Relaxed point defects in Ga2AlAsTe3 (P2221)

Each is one defect in a periodic cell, named by the atoms that it adds and removes. Nearby atoms may have rearranged, and its site needn't be the most stable one. Unless it was free, the lattice is the bulk crystal's, which may come from another functional.

Ga in place of one Te atom (Al8As8Ga17Te23, charge +2, atomic moments summing to 0.6 μB), relaxed in r2SCAN:
56
Lattice="11.8539 0 0 5.9269 0 11.6155 5.9269 -11.7792 0" pbc="T T T"
Te 16.205 -8.813 0.025
Ga 8.296 -6.81 0.729
Al 11.831 -10.406 1.448
Al 17.704 -10.425 1.406
Ga 11.819 -4.499 1.396
Ga 2.867 -1.325 1.448
Ga 8.859 -1.324 1.42
Ga 5.6 -4.06 1.819
Te 13.444 -8.759 2.718
Te 16.226 -6.04 2.665
Te 7.448 -8.794 2.792
Te 10.143 -5.85 2.884
As 4.433 -0.013 2.892
As 10.358 -0.03 2.906
Te 13.429 -3.051 3.011
Te 7.575 -3.002 3.092
Ga 14.792 -10.419 4.316
Ga 11.833 -7.304 4.288
Ga 8.917 -10.425 4.355
Ga 5.914 -7.219 4.412
Al 5.908 -1.353 4.402
Al 11.839 -1.417 4.364
Te 13.467 -5.893 5.695
Te 10.26 -3.036 5.731
Te 16.173 -2.988 5.714
As 13.33 -11.761 5.802
As 19.24 -11.765 5.774
Te 16.157 -8.765 5.873
Te 10.247 -8.746 5.884
Te 7.521 -5.843 5.854
Al 11.842 -10.373 7.243
Al 17.771 -10.371 7.224
Ga 8.857 -1.389 7.248
Ga 14.786 -1.332 7.247
Ga 11.878 -4.587 7.271
Ga 17.707 -4.514 7.321
Te 13.499 -8.773 8.493
Te 19.387 -8.731 8.532
As 10.364 -11.773 8.674
Te 16.038 -5.886 8.735
As 10.374 -0.022 8.661
Te 13.452 -3.012 8.802
Te 7.519 -3.042 8.854
Te 10.502 -5.864 9.026
Ga 14.747 -10.475 10.039
Ga 20.716 -10.414 10.106
Ga 17.793 -7.2 10.064
Al 5.884 -1.403 10.136
Al 11.859 -1.372 10.115
Ga 12.234 -7.297 10.401
Te 10.205 -2.963 11.484
Te 16.115 -3.008 11.495
As 13.276 -11.768 11.571
As 19.222 -11.761 11.583
Te 16.2 -8.833 11.57
Te 19.387 -5.897 11.608

Al in place of one Te atom (Al9As8Ga16Te23, charge +1), loosely relaxed in r2SCAN:
56
Lattice="11.8539 0 0 5.9269 0 11.6155 5.9269 -11.7792 0" pbc="T T T"
As 13.346 -11.774 0.017
Te 13.456 -5.897 0.028
Te 10.237 -2.989 0.001
As 1.453 -0.015 0.034
Te 10.195 -8.857 0.124
Ga 6.432 -4.386 1.126
Al 11.844 -10.428 1.479
Al 17.778 -10.352 1.453
Ga 11.831 -4.578 1.536
Ga 2.935 -1.382 1.489
Ga 8.871 -1.314 1.55
Te 4.702 -5.868 2.465
Te 13.461 -8.759 2.74
Te 7.555 -8.798 2.829
As 16.321 -11.737 2.93
Te 10.107 -5.914 2.893
As 4.449 -0.05 2.939
Te 13.449 -3.052 3.069
Te 7.603 -3.012 3.103
Ga 11.786 -7.313 4.291
Ga 5.949 -7.196 4.286
Ga 8.887 -10.475 4.382
Ga 14.775 -10.416 4.357
Al 5.925 -1.441 4.373
Al 11.843 -1.399 4.377
Te 13.442 -5.946 5.733
Te 16.151 -3.051 5.745
Te 10.211 -3.007 5.693
Te 16.199 -8.739 5.832
As 7.38 -0.04 5.804
Te 10.243 -8.816 5.915
As 13.317 -0.033 5.856
Te 7.41 -5.934 6.025
Ga 11.713 -4.658 7.148
Al 11.834 -10.452 7.248
Al 17.75 -10.367 7.242
Ga 8.844 -1.397 7.288
Ga 14.831 -1.385 7.293
Ga 17.642 -4.487 7.423
Te 13.504 -8.871 8.473
Te 19.321 -8.751 8.629
As 10.366 -0.009 8.692
As 16.281 -0.027 8.74
Te 10.226 -5.928 8.772
Te 13.281 -3.09 8.801
Te 15.939 -5.946 8.909
Te 7.502 -3.056 8.918
Ga 14.764 -10.474 10.127
Ga 12.189 -7.115 10.068
Ga 20.763 -10.376 10.189
Al 17.759 -1.394 10.206
Al 11.805 -1.345 10.204
Ga 17.733 -7.324 10.282
Al 13.785 -5.158 10.699
Te 10.417 -8.706 11.6
Te 10.294 -2.973 11.553

Al in place of one Te atom (Al9As8Ga16Te23, charge +3), relaxed in r2SCAN:
56
Lattice="11.8539 0 0 5.9269 0 11.6155 5.9269 -11.7792 0" pbc="T T T"
Te 13.475 -5.902 0.01
As 1.466 -0.058 0.041
As 7.364 -0.013 0.031
Te 10.166 -8.83 0.143
Te 16.151 -8.849 0.109
Te 10.353 -2.881 0.131
Ga 6.505 -4.499 1.025
Al 11.823 -10.408 1.487
Al 17.805 -10.429 1.495
Ga 2.982 -1.42 1.5
Ga 11.91 -4.663 1.615
Ga 8.81 -1.267 1.611
Te 4.729 -5.878 2.407
Te 7.529 -8.8 2.834
Te 13.456 -8.761 2.752
Te 10.102 -5.91 2.913
As 4.446 -0.038 2.938
As 16.319 -11.756 2.971
Te 7.58 -3.051 3.06
Te 13.48 -3.075 3.084
Ga 11.781 -7.322 4.291
Ga 5.944 -7.179 4.285
Al 5.916 -1.456 4.343
Ga 8.872 -10.472 4.369
Ga 14.776 -10.409 4.368
Al 11.848 -1.44 4.394
Te 13.465 -5.988 5.739
Te 16.144 -3.051 5.717
Te 10.234 -3.048 5.747
Te 16.195 -8.726 5.837
As 7.399 -0.069 5.785
As 13.297 -0.012 5.833
Te 10.235 -8.803 5.908
Te 7.404 -5.926 6.04
Al 11.835 -10.462 7.178
Al 17.751 -10.347 7.231
Ga 11.797 -4.68 7.158
Ga 14.871 -1.317 7.22
Ga 8.851 -1.403 7.292
Ga 17.645 -4.447 7.402
Te 13.522 -8.842 8.484
Te 19.306 -8.704 8.615
As 16.281 -11.765 8.677
As 22.203 -11.757 8.721
Te 13.299 -2.931 8.731
Te 15.906 -5.903 8.931
Te 7.511 -3.062 8.917
Te 10.318 -5.778 8.989
Ga 11.535 -7.807 9.746
Al 5.931 -1.353 10.13
Ga 14.786 -10.496 10.179
Ga 20.627 -10.438 10.151
Al 11.75 -1.323 10.216
Ga 17.714 -7.32 10.308
Al 14.363 -4.48 10.721
Te 10.326 -3.03 11.552

Al in place of one Te atom (Al9As8Ga16Te23, charge -1), loosely relaxed in r2SCAN:
56
Lattice="11.8539 0 0 5.9269 0 11.6155 5.9269 -11.7792 0" pbc="T T T"
As 13.298 -11.724 0.035
Te 16.197 -8.802 0.07
Al 10.39 -8.462 0.345
Ga 11.907 -4.574 1.344
Al 17.748 -10.469 1.419
Ga 5.969 -4.549 1.435
Al 11.767 -10.289 1.468
Ga 2.917 -1.368 1.455
Ga 8.839 -1.348 1.459
Te 10.236 -6.377 2.412
Te 7.541 -8.861 2.726
Te 13.537 -8.804 2.812
Te 16.176 -5.934 2.844
As 4.471 -0.061 2.921
As 10.365 -0.029 2.925
Te 7.576 -3.069 3.041
Te 13.413 -3.072 3.037
Ga 8.894 -10.495 4.339
Ga 11.845 -7.374 4.28
Ga 5.977 -7.247 4.309
Ga 14.849 -10.425 4.39
Al 5.956 -1.418 4.361
Al 11.852 -1.398 4.38
Te 7.641 -5.888 5.736
Te 13.38 -5.842 5.681
Te 16.217 -3.001 5.714
As 13.332 -11.77 5.818
Te 10.246 -2.919 5.801
As 13.321 -0.009 5.832
Te 10.222 -8.804 5.869
Te 16.259 -8.78 5.891
Ga 5.988 -4.542 7.225
Al 11.827 -10.394 7.25
Al 17.791 -10.381 7.33
Ga 11.829 -4.526 7.283
Ga 14.806 -1.381 7.273
Ga 8.885 -1.226 7.389
Te 13.408 -8.759 8.538
Te 19.325 -8.715 8.649
Te 16.162 -5.828 8.609
Te 10.161 -5.873 8.682
As 16.278 -0.002 8.713
Te 7.539 -2.987 8.831
As 16.24 -11.58 8.864
Te 13.415 -2.989 8.863
Ga 20.688 -10.405 10.146
Ga 11.809 -7.288 10.067
Al 5.913 -1.387 10.168
Al 11.823 -1.29 10.175
Ga 17.632 -7.186 10.302
Ga 14.824 -10.01 10.507
Te 19.509 -5.711 11.427
Te 13.475 -5.902 11.489
Te 10.305 -2.975 11.532
Te 16.161 -2.992 11.531
As 13.315 -11.773 11.585

Al in place of one Te atom (Al9As8Ga16Te23, charge -3), loosely relaxed in r2SCAN:
56
Lattice="11.8539 0 0 5.9269 0 11.6155 5.9269 -11.7792 0" pbc="T T T"
Te 10.309 -8.831 0.034
Te 16.156 -8.764 0.03
Te 4.284 -2.97 0.013
Ga 6.059 -4.793 1.221
Al 11.876 -10.452 1.404
Al 17.738 -10.306 1.392
Ga 11.897 -4.521 1.462
Ga 8.851 -1.355 1.53
Ga 2.92 -1.31 1.469
Te 7.468 -8.532 2.559
Te 13.427 -8.772 2.755
Te 10.195 -5.929 2.781
As 10.374 -11.756 2.889
As 16.31 -11.733 2.892
Te 16.114 -5.799 2.889
Te 7.529 -2.987 3.09
Te 13.44 -2.985 3.059
Ga 8.785 -10.306 4.163
Ga 14.789 -10.408 4.34
Ga 5.874 -7.186 4.282
Ga 11.823 -7.224 4.341
Al 5.902 -1.392 4.384
Al 11.858 -1.312 4.37
As 19.311 -11.712 5.695
As 13.313 -11.764 5.807
Te 10.25 -8.811 5.828
Te 7.537 -5.915 5.81
Te 13.454 -5.817 5.785
Te 10.38 -2.987 5.81
Te 16.145 -2.907 5.808
Te 16.197 -8.772 5.865
Al 17.786 -10.451 7.166
Ga 17.747 -4.486 7.223
Al 11.846 -10.389 7.285
Ga 8.869 -1.368 7.26
Ga 11.827 -4.656 7.442
Ga 14.414 -1.472 7.536
Te 13.445 -8.786 8.588
Te 19.348 -8.844 8.579
Te 10.119 -6.131 8.611
Te 16.158 -5.894 8.724
As 10.449 -0.091 8.691
As 16.302 -0.05 8.677
Te 7.523 -3.02 8.846
Te 13.389 -3.608 9.389
Ga 20.798 -10.471 10.138
Ga 14.837 -10.445 10.059
Ga 17.822 -7.261 10.14
Al 11.876 -1.563 10.2
Al 5.957 -1.308 10.157
Ga 11.947 -6.894 10.376
Al 13.927 -5.668 11.441
As 13.339 -11.708 11.614
Te 19.453 -5.874 11.593
Te 16.268 -2.922 11.576
As 13.35 -0.062 11.568

Al in place of one Te atom (Al9As8Ga16Te23, charge +2, atomic moments summing to 0.6 μB), loosely relaxed in r2SCAN:
56
Lattice="11.8539 0 0 5.9269 0 11.6155 5.9269 -11.7792 0" pbc="T T T"
As 13.344 -11.761 0.027
Te 13.452 -5.9 0.028
Te 10.208 -3.027 0.001
As 1.451 -0.042 0.037
Te 10.186 -8.845 0.134
Ga 6.398 -4.436 1.142
Al 11.838 -10.417 1.487
Al 17.791 -10.364 1.454
Ga 11.825 -4.601 1.543
Ga 2.94 -1.403 1.495
Ga 8.858 -1.322 1.545
Te 4.69 -5.873 2.538
Te 13.47 -8.757 2.74
Te 7.574 -8.802 2.822
As 16.317 -11.744 2.918
Te 10.112 -5.913 2.931
As 4.446 -0.053 2.937
Te 13.44 -3.063 3.067
Te 7.59 -3.035 3.09
Ga 14.777 -10.421 4.35
Ga 11.807 -7.325 4.3
Ga 5.983 -7.25 4.317
Ga 8.887 -10.481 4.387
Al 5.917 -1.442 4.374
Al 11.841 -1.395 4.368
Te 16.145 -3.051 5.742
Te 10.192 -2.996 5.673
Te 16.201 -8.751 5.843
Te 13.458 -5.96 5.755
As 7.385 -0.037 5.808
Te 10.249 -8.819 5.914
As 13.313 -0.032 5.858
Te 7.436 -5.899 6.008
Ga 11.718 -4.634 7.106
Al 11.833 -10.442 7.256
Al 17.75 -10.374 7.254
Ga 8.84 -1.393 7.294
Ga 14.839 -1.37 7.287
Ga 17.651 -4.475 7.416
Te 13.523 -8.851 8.482
Te 19.325 -8.739 8.628
Te 10.201 -5.906 8.737
As 10.357 -0.005 8.7
Te 13.257 -3.063 8.78
As 16.281 -0.015 8.753
Te 15.948 -5.957 8.886
Te 7.499 -3.057 8.923
Ga 12.143 -7.093 10.004
Ga 14.759 -10.476 10.146
Ga 20.751 -10.361 10.194
Al 17.743 -1.409 10.204
Al 11.801 -1.327 10.216
Ga 17.73 -7.329 10.287
Al 13.853 -5.081 10.642
Te 10.312 -2.998 11.545
Te 10.453 -8.688 11.602

Al in place of one Te atom (Al9As8Ga16Te23, charge -2, atomic moments summing to 0.4 μB), loosely relaxed in r2SCAN:
56
Lattice="11.8539 0 0 5.9269 0 11.6155 5.9269 -11.7792 0" pbc="T T T"
As 7.418 -11.755 0.014
Te 10.284 -8.835 0.029
Te 16.209 -8.75 0.03
Te 4.346 -2.998 0.015
Al 11.868 -10.447 1.407
Al 17.762 -10.331 1.413
Ga 6.168 -4.59 1.42
Ga 11.886 -4.532 1.475
Ga 2.945 -1.354 1.474
Ga 8.864 -1.333 1.513
Te 7.479 -8.544 2.574
Te 13.43 -8.764 2.746
As 10.374 -11.763 2.89
As 16.308 -11.736 2.899
Te 10.177 -5.869 2.856
Te 16.182 -5.773 2.862
Te 7.564 -2.961 3.134
Te 13.443 -3.007 3.06
Ga 8.795 -10.306 4.159
Ga 14.782 -10.407 4.345
Ga 5.903 -7.178 4.304
Ga 11.808 -7.242 4.329
Al 5.875 -1.384 4.406
Al 11.858 -1.328 4.362
As 19.294 -11.693 5.661
Te 10.254 -8.817 5.827
Te 13.459 -5.883 5.781
Te 10.379 -2.994 5.816
Te 16.127 -2.894 5.832
As 7.387 0 5.81
Te 16.203 -8.758 5.852
Te 7.522 -5.899 5.872
Al 17.79 -10.438 7.161
Al 11.839 -10.41 7.27
Ga 17.703 -4.486 7.266
Ga 8.865 -1.384 7.27
Ga 11.833 -4.675 7.411
Ga 14.428 -1.395 7.515
Te 13.497 -8.814 8.53
Te 19.364 -8.827 8.564
Te 10.144 -6.106 8.677
As 10.447 -0.088 8.681
As 4.464 -0.032 8.696
Te 16.115 -5.927 8.751
Te 7.518 -3.033 8.865
Te 13.406 -3.556 9.311
Ga 14.833 -10.486 10.079
Ga 20.803 -10.445 10.137
Ga 17.809 -7.285 10.137
Ga 12.012 -7.181 10.184
Al 11.889 -1.535 10.184
Al 5.946 -1.328 10.165
Al 13.565 -5.532 11.241
Te 19.43 -5.892 11.598
Te 16.247 -2.94 11.591
As 13.352 -0.038 11.567

Te in place of one As atom (Al16As15Ga32Te49, charge +1), relaxed in r2SCAN:
112
Lattice="0 11.7792 -11.6155 0 -11.7792 -11.6155 -11.8539 0 -11.6155" pbc="T T T"
Ga -8.897 1.369 -30.471
As -10.385 0.003 -29.035
Ga -8.9 -1.367 -27.587
Al -11.846 1.392 -27.572
Al -5.92 1.389 -27.575
Te -10.232 3.019 -26.25
As -7.41 -0.004 -26.141
Te -10.292 -3.001 -26.039
Ga -11.83 -7.202 -24.675
Al -5.952 -1.392 -24.681
Ga -8.884 1.362 -24.683
Ga -2.986 1.36 -24.686
Ga -11.831 4.533 -24.682
Te -7.556 -3.021 -23.351
Te -10.202 -5.852 -23.22
As -10.381 0.003 -23.235
As -4.469 0.002 -23.234
Te -10.204 5.918 -23.233
Te -7.499 2.999 -23.13
Ga -5.958 -4.544 -21.786
Ga -8.905 -1.366 -21.783
Ga -3.007 -1.369 -21.78
Al -11.839 1.388 -21.77
Al -5.924 1.391 -21.763
Ga -5.928 7.203 -21.766
Al -0.126 1.505 -21.635
Ga -8.749 10.267 -21.62
Te -10.232 -8.738 -20.427
Te -10.233 3.02 -20.44
Te -4.313 3.021 -20.437
Te -7.579 -5.932 -20.333
As -7.41 -0.007 -20.331
As -1.519 -0.022 -20.3
Te -7.577 5.854 -20.324
Te -10.292 -3.001 -20.228
Te -4.376 -3.01 -20.222
Te -10.321 8.733 -20.189
Ga -11.843 -7.212 -18.86
Ga -5.906 -7.231 -18.872
Al -5.951 -1.39 -18.867
Ga -8.879 1.364 -18.88
Ga -2.982 1.371 -18.857
Ga -11.825 4.537 -18.863
Ga -5.904 4.551 -18.867
Al -0.022 -1.387 -18.846
Te -7.554 -3.024 -17.538
Te -1.63 -3.024 -17.535
Te -7.549 8.761 -17.54
Te -10.202 -5.857 -17.418
Te -4.283 -5.855 -17.417
As -10.385 0.004 -17.436
As -4.454 -0.008 -17.424
Te -10.2 5.923 -17.418
Te -4.272 5.922 -17.422
Te -7.495 -8.775 -17.322
Te -7.491 2.997 -17.325
Te -1.569 3.001 -17.323
Ga -5.957 -4.547 -15.965
Ga -0.023 -4.542 -15.972
Ga -8.919 -1.369 -15.991
Ga -2.973 -1.365 -15.966
Al -11.843 1.385 -15.979
Al -5.893 1.394 -15.982
Ga -5.953 7.227 -15.979
Ga -0.042 7.211 -15.983
Te -10.25 3.067 -14.682
Te -4.316 -8.754 -14.637
As -7.369 -0.032 -14.562
Te -4.299 3.024 -14.637
Te -7.58 -5.909 -14.497
Te -1.654 -5.921 -14.523
As -1.479 -0.004 -14.521
Te -7.575 5.862 -14.512
Te -1.656 5.857 -14.503
Te -10.297 -3.023 -14.435
Te -4.361 -3.008 -14.421
Te -4.372 8.778 -14.43
Ga -8.723 1.511 -13.228
Al -0.161 10.271 -13.184
Ga -5.907 -7.236 -13.054
Al -0.015 -1.388 -13.058
Ga -2.951 1.368 -13.073
Ga -5.876 4.576 -13.076
Al -5.924 -1.396 -13.05
Te -7.534 -3.054 -11.737
Te -1.624 -3.022 -11.735
Te -1.673 8.719 -11.715
Te -4.263 -5.863 -11.619
Te -10.378 0.007 -11.623
As -4.448 0.006 -11.621
Te -4.264 5.929 -11.602
Te -1.605 -8.751 -11.539
Te -7.473 3.037 -11.509
Te -1.568 2.999 -11.514
Ga -0.029 -4.537 -10.159
Ga -2.972 -1.368 -10.166
Al -5.894 1.396 -10.162
Ga -0.035 7.196 -10.168
Te -4.301 3.026 -8.822
Te -1.656 -5.926 -8.718
As -7.37 0.023 -8.678
As -1.479 -0.006 -8.72
Te -1.655 5.852 -8.689
Te -4.359 -3.003 -8.614
Al -0.022 -1.394 -7.257
Ga -2.948 1.364 -7.265
Al -5.921 -1.394 -7.23
Te -1.629 -3.027 -5.931
As -4.453 0.016 -5.815
Te -1.572 3.002 -5.706
Ga -3 -1.374 -4.382
As -1.518 0.007 -2.942

As in place of one Te atom (Al16As17Ga32Te47, charge -1), relaxed in r2SCAN:
112
Lattice="0 11.7792 -11.6155 0 -11.7792 -11.6155 -11.8539 0 -11.6155" pbc="T T T"
Al -11.82 1.388 -33.395
Ga -8.873 1.362 -30.511
As -10.374 0.011 -29.047
Ga -8.901 -1.362 -27.59
Al -11.84 1.388 -27.581
Al -5.919 1.392 -27.58
Te -10.239 3.021 -26.246
As -7.405 -0.003 -26.137
Te -10.293 -2.998 -26.038
Ga -11.807 -7.246 -24.68
Al -5.944 -1.39 -24.667
Ga -8.885 1.362 -24.685
Ga -2.951 1.365 -24.679
Ga -11.84 4.55 -24.673
Te -7.551 -3.015 -23.338
Te -10.203 -5.868 -23.198
As -10.384 0.007 -23.234
As -4.452 0.007 -23.231
Te -10.21 5.931 -23.23
Te -7.492 2.998 -23.135
Ga -5.952 -4.576 -21.784
Ga -8.903 -1.358 -21.781
Ga -2.971 -1.359 -21.775
Al -11.848 1.395 -21.771
Al -5.915 1.39 -21.767
Ga -5.961 7.253 -21.778
Te -10.214 -8.746 -20.458
Te -10.241 3.021 -20.437
Te -4.309 3.017 -20.435
Te -7.581 -5.905 -20.296
As -7.406 -0.002 -20.329
As -1.467 0.002 -20.333
Te -7.576 5.856 -20.328
Te -10.303 -2.986 -20.229
Te -4.37 -3.001 -20.24
Te -10.284 8.787 -20.229
Ga -11.82 -7.249 -18.878
Ga -5.895 -7.238 -18.884
Al -5.939 -1.39 -18.87
Al -0.01 -1.387 -18.865
Ga -8.883 1.367 -18.872
Ga -2.949 1.359 -18.876
Ga -5.912 4.545 -18.865
Ga -11.845 4.558 -18.875
Te -7.552 -3.004 -17.531
Te -1.616 -3.018 -17.539
Te -7.535 8.76 -17.516
Te -10.212 -5.852 -17.416
Te -4.28 -5.857 -17.417
As -10.38 0.015 -17.418
As -4.449 0.002 -17.432
Te -10.207 5.927 -17.435
Te -4.292 5.931 -17.418
Te -7.495 -8.78 -17.33
Te -7.491 2.994 -17.318
Te -1.568 2.999 -17.322
Ga -0.021 -4.553 -15.971
Ga -5.953 -4.539 -15.973
Ga -2.972 -1.364 -15.977
Ga -8.887 -1.334 -15.955
Ga -0.025 7.243 -15.961
Al -11.831 1.404 -15.941
Al -5.903 1.382 -15.948
Ga -5.97 7.187 -15.917
Te -4.31 -8.761 -14.628
Te -10.214 3.003 -14.597
Te -4.355 3.026 -14.591
Te -7.577 -5.92 -14.518
Te -1.635 -5.918 -14.497
As -7.407 0.026 -14.504
As -1.478 -0.002 -14.528
Te -7.589 5.809 -14.475
Te -1.654 5.862 -14.515
Te -10.289 -2.983 -14.42
Te -4.365 -2.997 -14.424
Te -4.366 8.779 -14.41
Ga -5.905 -7.225 -13.065
Al -5.938 -1.367 -13.066
Al -0.019 -1.386 -13.062
Ga -2.978 1.358 -13.083
Al -11.849 -1.362 -13.043
Ga -8.727 1.489 -12.938
Ga -6.093 4.355 -12.887
Te -7.547 -2.996 -11.726
Te -1.629 -3.001 -11.722
Te -4.35 5.893 -11.667
Te -1.612 8.776 -11.727
Te -4.285 -5.852 -11.604
As -10.346 0.043 -11.638
As -4.471 0.03 -11.614
Te -1.563 -8.781 -11.512
As -7.537 2.987 -11.453
Te -1.575 2.993 -11.526
Al -6.029 1.494 -10.28
Ga -0.034 -4.545 -10.163
Ga -8.91 -1.333 -10.163
Ga -2.992 -1.333 -10.17
Ga -0.025 7.245 -10.155
Te -4.339 3.011 -8.849
Te -1.649 -5.915 -8.689
As -7.392 0.02 -8.739
As -1.485 0.008 -8.712
Te -1.66 5.849 -8.733
Te -4.37 -2.982 -8.617
Al -5.957 -1.373 -7.257
Ga -2.979 1.378 -7.273
Al -0.02 -1.372 -7.243
Te -1.623 -3.004 -5.912
As -4.459 0.009 -5.811
Te -1.565 2.996 -5.714
Ga -2.986 -1.356 -4.347
As -1.477 -0.001 -2.903
